Relaxed point defects in Sc2CoIn8 (P4/mmm)

Each is one defect in a periodic cell, named by the atoms that it adds and removes. Nearby atoms may have rearranged, and its site needn't be the most stable one. Unless it was free, the lattice is the bulk crystal's, which may come from another functional.

One Sc vacancy (Co5In40Sc9), relaxed in r2SCAN:
54
Lattice="-4.476 -8.9521 0 -8.9521 4.476 0 4.476 -4.476 -11.8285" pbc="T T T"
Co -4.463 -8.966 -11.822
Co 0.011 -8.93 -11.821
Co -4.478 -4.497 -11.819
In 0.007 -11.241 -10.351
In -6.768 -8.957 -10.352
In -2.233 -8.963 -10.373
In -4.484 -6.723 -10.372
In 0.013 -6.704 -10.374
In -6.713 -4.473 -10.357
In -2.242 -4.463 -10.374
In 2.286 -4.468 -10.352
In -4.481 -2.184 -10.351
In 0 -2.239 -10.361
In -2.193 -11.246 -8.19
Sc -0.016 -8.965 -8.192
Sc -4.484 -8.938 -8.191
In -6.771 -6.761 -8.192
In -2.238 -6.712 -8.176
Sc -4.46 -4.458 -8.19
Sc 0.007 -4.487 -8.189
In -6.661 -2.188 -8.189
In -2.287 -2.177 -8.191
In -8.952 -6.758 -5.964
In -4.477 -2.188 -5.969
In -6.669 0.003 -5.969
In -2.281 -0.001 -5.964
In -2.234 -8.961 -5.919
In -4.484 -6.722 -5.92
In 0.006 -6.708 -5.921
In -6.714 -4.478 -5.939
In -2.245 -4.467 -5.918
In -0.001 -2.235 -5.935
In -6.715 -6.722 -3.651
In -2.238 -6.717 -3.652
In -6.709 -2.233 -3.658
In -2.243 -2.234 -3.651
Sc -4.479 -0.001 -3.653
In -6.71 2.234 -3.651
Sc -4.462 -8.961 -3.619
Sc -8.94 -4.464 -3.64
Sc -4.482 -4.489 -3.639
Sc -8.966 0.005 -3.637
In -6.724 -0.005 -1.451
In -8.955 -6.713 -1.444
In -4.474 -6.7 -1.435
In -11.176 -4.479 -1.438
In -6.705 -4.474 -1.444
In -2.234 -4.479 -1.437
In -8.952 -2.249 -1.443
In -4.478 -2.232 -1.45
In -2.249 0.003 -1.443
In -8.957 2.223 -1.433
Co -4.481 -8.949 -0.057
Co -4.492 0.009 -0.007

One Co vacancy (Co4In40Sc10), relaxed in r2SCAN:
54
Lattice="-4.476 -8.9521 0 -8.9521 4.476 0 4.476 -4.476 -11.8285" pbc="T T T"
Co -0.006 -8.998 -11.823
Co -4.524 -8.948 -11.819
In -0.004 -11.222 -10.376
In -6.747 -8.951 -10.367
In -2.251 -8.953 -10.371
In -4.481 -6.705 -10.373
In 0.003 -6.719 -10.38
In -6.714 -4.479 -10.371
In -2.232 -4.469 -10.383
In 2.266 -4.473 -10.374
In -4.477 -2.208 -10.373
In -0.002 -2.237 -10.368
In -2.242 -11.192 -8.178
Sc -0.008 -8.916 -8.151
In -6.723 -6.712 -8.18
In -2.24 -6.707 -8.184
Sc -0.033 -4.469 -8.151
In -6.717 -2.239 -8.185
In -2.242 -2.238 -8.18
Sc -4.477 -0.003 -8.192
Sc -4.447 -8.952 -8.13
Sc -4.486 -4.512 -8.148
In -2.236 -8.947 -5.894
In -8.953 -6.709 -5.935
In -4.473 -6.711 -5.895
In 0 -6.714 -5.914
In -6.715 -4.473 -5.914
In -2.237 -4.479 -5.915
In -4.479 -2.241 -5.933
In 0.001 -2.243 -5.894
In -6.716 -0.005 -5.934
In -2.238 0 -5.914
Sc -8.919 -4.483 -3.677
Sc -4.466 -4.441 -3.681
Sc -8.944 -0.036 -3.677
Sc -4.505 0 -3.699
In -6.71 2.24 -3.651
Sc -4.475 -8.949 -3.636
In -6.71 -6.714 -3.648
In -2.235 -6.713 -3.644
In -6.712 -2.245 -3.645
In -2.229 -2.24 -3.649
In -8.95 -6.715 -1.461
In -4.475 -6.744 -1.456
In -11.218 -4.479 -1.454
In -2.238 -4.473 -1.457
In -4.471 -2.247 -1.455
In -6.701 0.001 -1.458
In -2.205 -0.001 -1.461
In -8.948 2.27 -1.453
In -6.72 -4.483 -1.445
In -8.955 -2.233 -1.449
Co -8.946 0.045 -0.006
Co -4.429 -0.004 -0.01

One In vacancy (Co5In39Sc10), relaxed in r2SCAN:
54
Lattice="-4.476 -8.9521 0 -8.9521 4.476 0 4.476 -4.476 -11.8285" pbc="T T T"
Co -0.003 -8.96 -11.803
Co -8.951 -8.949 -11.815
In 0.005 -11.192 -10.372
In -6.706 -8.952 -10.378
In -2.249 -8.951 -10.374
In -4.505 -6.716 -10.355
In 0.004 -6.691 -10.387
In -6.707 -4.484 -10.375
In -2.237 -4.474 -10.378
In 2.23 -4.466 -10.381
In -4.482 -2.256 -10.399
In 0.03 -2.238 -10.364
Sc -4.477 -8.953 -8.176
Sc 0.006 -8.906 -8.24
In -2.234 -6.72 -8.166
Sc -4.486 -4.481 -8.178
Sc 0.011 -4.467 -8.177
In -6.715 -2.237 -8.163
In -2.246 -2.233 -8.17
Sc -4.484 -0.048 -8.246
In -2.15 -11.181 -8.106
In -6.802 -6.723 -8.107
In -2.092 -9.042 -5.913
In -6.86 -8.862 -5.915
In -4.429 -6.76 -5.915
In -6.83 -4.601 -5.916
In -2.238 -4.476 -5.914
In -4.527 -2.265 -5.915
In -8.901 -2.211 -5.914
In -0.047 -2.192 -5.914
In -6.598 0.125 -5.913
Sc -4.475 -8.951 -3.652
In -6.802 -6.723 -3.722
In -2.23 -6.719 -3.659
Sc -4.487 -4.485 -3.651
In -6.713 -2.239 -3.665
In -2.242 -2.232 -3.662
Sc -8.942 0.005 -3.65
In -6.626 2.247 -3.721
Sc -8.944 -4.428 -3.582
Sc -4.482 -0.046 -3.588
In -8.957 -6.712 -1.456
In -4.506 -6.714 -1.465
In -11.198 -4.476 -1.45
In -2.239 -4.478 -1.451
In -6.721 0.008 -1.454
In -2.227 -0.001 -1.455
In -8.923 2.24 -1.474
In -6.706 -4.486 -1.448
In -4.48 -2.261 -1.441
In -8.946 -2.22 -1.43
Co -8.953 -4.48 -0.013
Co -8.952 0 0
Co -4.473 0.008 -0.026
